Relaxed structures: TiN(001) on CaF2(111) (fluorite structure)

The metal film is strained to fit the substrate, and the learned potential PET-MAD placed it. DFT then relaxed the substrate's upper half and the film's two nearest planes, with the rest of the film rigid.

The substrate's slab alone (27 Ca and 54 F atoms), relaxed in r2SCAN+rVV10:
81
Lattice="5.7447 3.3167 0 -11.4894 13.2668 0 0 0 27.8972" pbc="T T F"
F 0.005 2.212 5.5
F -1.91 5.528 5.5
F 1.919 5.528 5.5
F -7.655 8.845 5.5
F -3.825 8.845 5.5
F 0.004 8.845 5.5
F -9.57 12.162 5.5
F -5.74 12.162 5.5
F -7.655 15.479 5.5
Ca -3.828 4.42 6.313
Ca 0.001 4.421 6.313
Ca 3.831 4.421 6.313
Ca -5.743 7.737 6.313
Ca -1.914 7.737 6.313
Ca -7.658 11.054 6.313
Ca -3.829 11.054 6.313
Ca -9.573 14.371 6.313
Ca -5.743 14.371 6.313
F 0.002 0 7.116
F -1.913 3.316 7.116
F 1.917 3.316 7.116
F -3.827 6.633 7.116
F 0.002 6.633 7.116
F -5.742 9.95 7.116
F -1.913 9.95 7.116
F -7.657 13.267 7.116
F -3.827 13.267 7.116
F 1.916 1.105 8.659
F -3.829 4.422 8.659
F 0.001 4.422 8.659
F 3.83 4.422 8.659
F -5.744 7.739 8.659
F -1.914 7.739 8.659
F -7.659 11.056 8.659
F -3.829 11.056 8.659
F -5.744 14.372 8.659
Ca 0 0 9.454
Ca -1.915 3.317 9.454
Ca 1.915 3.317 9.454
Ca -3.83 6.633 9.454
Ca 0 6.633 9.454
Ca -5.745 9.95 9.454
Ca -1.915 9.95 9.454
Ca -7.66 13.267 9.454
Ca -3.83 13.267 9.454
F 0 2.211 10.242
F 3.832 2.21 10.244
F -1.912 5.528 10.243
F 1.917 5.527 10.243
F -7.658 8.844 10.246
F -3.828 8.846 10.244
F 0.001 8.845 10.243
F -9.573 12.161 10.246
F -5.748 12.162 10.245
F 0.001 0.001 11.786
F -1.913 3.316 11.787
F 1.915 3.314 11.786
F -3.829 6.633 11.782
F 0.006 6.634 11.788
F -5.735 9.947 11.787
F -1.914 9.951 11.785
F -7.663 13.271 11.797
F -3.838 13.265 11.786
Ca 0.001 2.211 12.578
Ca 3.83 2.212 12.578
Ca -1.911 5.528 12.576
Ca 1.918 5.53 12.576
Ca -3.827 8.841 12.576
Ca 0.001 8.845 12.578
Ca -7.66 8.851 12.577
Ca -9.574 12.164 12.58
Ca -5.744 12.16 12.579
F 1.906 1.106 13.385
F -3.827 4.427 13.373
F 0.004 4.423 13.371
F 3.83 4.421 13.375
F -5.741 7.732 13.378
F -1.908 7.736 13.371
F -7.663 11.054 13.352
F -3.83 11.065 13.376
F -5.744 14.375 13.381

The substrate's slab alone (27 Ca and 54 F atoms), relaxed in r2SCAN+rVV10:
81
Lattice="5.7447 3.3167 0 -11.4894 13.2668 0 0 0 27.8972" pbc="T T F"
F 0.005 2.212 5.5
F -1.91 5.528 5.5
F 1.919 5.528 5.5
F -7.655 8.845 5.5
F -3.825 8.845 5.5
F 0.004 8.845 5.5
F -9.57 12.162 5.5
F -5.74 12.162 5.5
F -7.655 15.479 5.5
Ca -3.828 4.42 6.313
Ca 0.001 4.421 6.313
Ca 3.831 4.421 6.313
Ca -5.743 7.737 6.313
Ca -1.914 7.737 6.313
Ca -7.658 11.054 6.313
Ca -3.829 11.054 6.313
Ca -9.573 14.371 6.313
Ca -5.743 14.371 6.313
F 0.002 0 7.116
F -1.913 3.316 7.116
F 1.917 3.316 7.116
F -3.827 6.633 7.116
F 0.002 6.633 7.116
F -5.742 9.95 7.116
F -1.913 9.95 7.116
F -7.657 13.267 7.116
F -3.827 13.267 7.116
F 1.916 1.105 8.659
F -3.829 4.422 8.659
F 0.001 4.422 8.659
F 3.83 4.422 8.659
F -5.744 7.739 8.659
F -1.914 7.739 8.659
F -7.659 11.056 8.659
F -3.829 11.056 8.659
F -5.744 14.372 8.659
Ca 0 0 9.454
Ca -1.915 3.317 9.454
Ca 1.915 3.317 9.454
Ca -3.83 6.633 9.454
Ca 0 6.633 9.454
Ca -5.745 9.95 9.454
Ca -1.915 9.95 9.454
Ca -7.66 13.267 9.454
Ca -3.83 13.267 9.454
F 0 2.211 10.252
F 3.83 2.211 10.252
F -1.915 5.528 10.252
F 1.915 5.528 10.252
F -7.66 8.845 10.252
F -3.83 8.845 10.252
F 0 8.845 10.252
F -9.575 12.161 10.252
F -5.745 12.161 10.252
F -1.917 3.314 11.797
F 1.913 3.314 11.797
F 5.743 3.314 11.797
F -3.831 6.631 11.797
F -0.002 6.631 11.797
F -5.746 9.947 11.797
F -1.917 9.947 11.797
F -7.661 13.264 11.797
F -3.832 13.264 11.797
Ca -0.005 2.21 12.597
Ca 3.825 2.21 12.597
Ca -1.919 5.526 12.597
Ca 1.91 5.526 12.597
Ca -3.834 8.843 12.597
Ca -0.005 8.843 12.597
Ca -9.579 12.16 12.597
Ca -5.749 12.16 12.597
Ca -1.919 12.16 12.597
F 1.911 1.103 13.413
F -0.004 4.42 13.413
F 3.826 4.42 13.413
F -5.748 7.736 13.413
F -1.919 7.736 13.413
F 1.911 7.736 13.413
F -7.663 11.053 13.413
F -3.834 11.053 13.413
F -5.748 14.37 13.413

The strained film alone (52 N and 52 Ti atoms), relaxed in r2SCAN+rVV10:
104
Lattice="5.7447 3.3167 0 -11.4894 13.2668 0 0 0 27.8972" pbc="T T F"
N 1.284 3.031 15.631
N 5.262 3.796 15.631
N -0.925 4.817 15.631
N 3.052 5.582 15.631
N -3.134 6.603 15.631
N 0.843 7.368 15.631
N -5.344 8.389 15.631
N -1.367 9.154 15.631
N -7.553 10.175 15.631
N -3.576 10.94 15.631
N -9.763 11.961 15.631
N -5.786 12.726 15.631
N -7.995 14.512 15.631
Ti -0.704 2.648 15.79
Ti 3.273 3.414 15.79
Ti -2.913 4.434 15.79
Ti 1.064 5.2 15.79
Ti -5.123 6.22 15.79
Ti -1.146 6.986 15.79
Ti -3.355 8.771 15.79
Ti -5.565 10.557 15.79
Ti -1.588 11.323 15.79
Ti -7.774 12.343 15.79
Ti -3.797 13.109 15.79
Ti -9.984 14.129 15.79
Ti -6.007 14.895 15.79
N -0.704 2.649 17.787
Ti 1.284 3.032 17.804
N 3.273 3.414 17.787
Ti 5.262 3.797 17.804
N -2.913 4.434 17.787
Ti -0.925 4.818 17.804
N 1.064 5.2 17.787
Ti 3.052 5.583 17.804
N -5.123 6.22 17.787
Ti -3.135 6.604 17.804
N -1.146 6.986 17.787
Ti 0.843 7.369 17.804
Ti -5.344 8.389 17.804
N -3.355 8.772 17.787
Ti -1.367 9.155 17.804
Ti -7.554 10.175 17.804
N -5.565 10.558 17.787
Ti -3.576 10.941 17.804
N -1.588 11.323 17.787
Ti -9.763 11.961 17.804
N -7.774 12.344 17.787
Ti -5.786 12.727 17.804
N -3.797 13.109 17.787
N -9.984 14.129 17.787
Ti -7.995 14.512 17.804
N -6.007 14.895 17.787
Ti -0.704 2.647 19.921
N 1.284 3.03 19.921
Ti 3.273 3.413 19.921
N 5.261 3.795 19.921
Ti -2.914 4.433 19.921
N -0.925 4.816 19.921
Ti 1.063 5.199 19.921
N 3.052 5.581 19.921
Ti -5.123 6.219 19.921
N -3.135 6.602 19.921
Ti -1.146 6.984 19.921
N 0.842 7.367 19.921
N -5.344 8.388 19.921
Ti -3.356 8.77 19.921
N -1.367 9.153 19.921
N -7.554 10.174 19.921
Ti -5.565 10.556 19.921
N -3.577 10.939 19.921
Ti -1.588 11.322 19.921
N -9.763 11.96 19.921
Ti -7.775 12.342 19.921
N -5.786 12.725 19.921
Ti -3.797 13.108 19.921
Ti -9.984 14.128 19.921
N -7.996 14.511 19.921
Ti -6.007 14.894 19.921
N -0.704 2.647 22.034
Ti 1.284 3.03 22.034
N 3.273 3.413 22.034
Ti 5.261 3.795 22.034
N -2.914 4.433 22.034
Ti -0.925 4.816 22.034
N 1.063 5.199 22.034
Ti 3.052 5.581 22.034
N -5.123 6.219 22.034
Ti -3.135 6.602 22.034
N -1.146 6.984 22.034
Ti 0.842 7.367 22.034
Ti -5.344 8.388 22.034
N -3.356 8.77 22.034
Ti -1.367 9.153 22.034
Ti -7.554 10.174 22.034
N -5.565 10.556 22.034
Ti -3.577 10.939 22.034
N -1.588 11.322 22.034
Ti -9.763 11.96 22.034
N -7.775 12.342 22.034
Ti -5.786 12.725 22.034
N -3.797 13.108 22.034
N -9.984 14.128 22.034
Ti -7.996 14.511 22.034
N -6.007 14.894 22.034
